Relaxed crystal structures

Nd2Te3 (Pnma), relaxed in HSEsol:
{"group": "Pnma", "cell": {"a": 12.188, "b": 4.383, "c": 11.821}, "sites": [["Nd", "4c", 0.0161, 0.25, 0.1884], ["Nd", "4c", 0.1974, 0.25, 0.4976], ["Te", "4c", 0.1185, 0.25, 0.9436], ["Te", "4c", 0.2742, 0.25, 0.2001], ["Te", "4c", 0.4582, 0.25, 0.878]]}

Y2Te3 (Fddd), relaxed in HSEsol:
{"group": "Fddd", "origin": 2, "cell": {"a": 12.168, "b": 8.627, "c": 25.826}, "sites": [["Y", "16g", 0.125, 0.125, 0.042], ["Y", "16g", 0.125, 0.125, 0.3756], ["Te", "16f", 0.125, 0.3768, 0.125], ["Te", "32h", 0.3753, 0.1262, 0.0421]]}

In2Te3 (Cc), relaxed in HSEsol:
{"group": "Cc", "cell": {"a": 7.546, "b": 13.115, "c": 7.537, "beta": 109.04}, "sites": [["In", "4a", 0.0273, 0.4135, 0.004], ["In", "4a", 0, 0.7524, 0], ["Te", "4a", 0.3462, 0.0782, 0.1125], ["Te", "4a", 0.4056, 0.4231, 0.1543], ["Te", "4a", 0.3925, 0.7298, 0.1079]]}

In2Te3 (Cc), relaxed in HSE06:
{"group": "Cc", "cell": {"a": 7.693, "b": 13.402, "c": 7.658, "beta": 108.99}, "sites": [["In", "4a", 0.0273, 0.4137, 0.004], ["In", "4a", -0.0018, 0.7518, 0], ["Te", "4a", 0.3529, 0.0779, 0.1144], ["Te", "4a", 0.4013, 0.4197, 0.1505], ["Te", "4a", 0.3884, 0.7344, 0.1096]]}

BaHfTe3 (Pnma), relaxed in HSEsol:
{"group": "Pnma", "cell": {"a": 7.998, "b": 11.025, "c": 7.537}, "sites": [["Ba", "4c", 0.0933, 0.25, 0.9659], ["Hf", "4b", 0, 0, 0.5], ["Te", "4c", 0.5007, 0.25, 0.0898], ["Te", "8d", 0.3087, 0.0418, 0.6854]]}

In2Te3 (Imm2), relaxed in HSEsol:
{"group": "Imm2", "cell": {"a": 4.354, "b": 13.097, "c": 6.175}, "sites": [["In", "4d", 0, 0.34, 0], ["Te", "2b", 0, 0.5, 0.7209], ["Te", "4d", 0, 0.8499, 0.791]]}
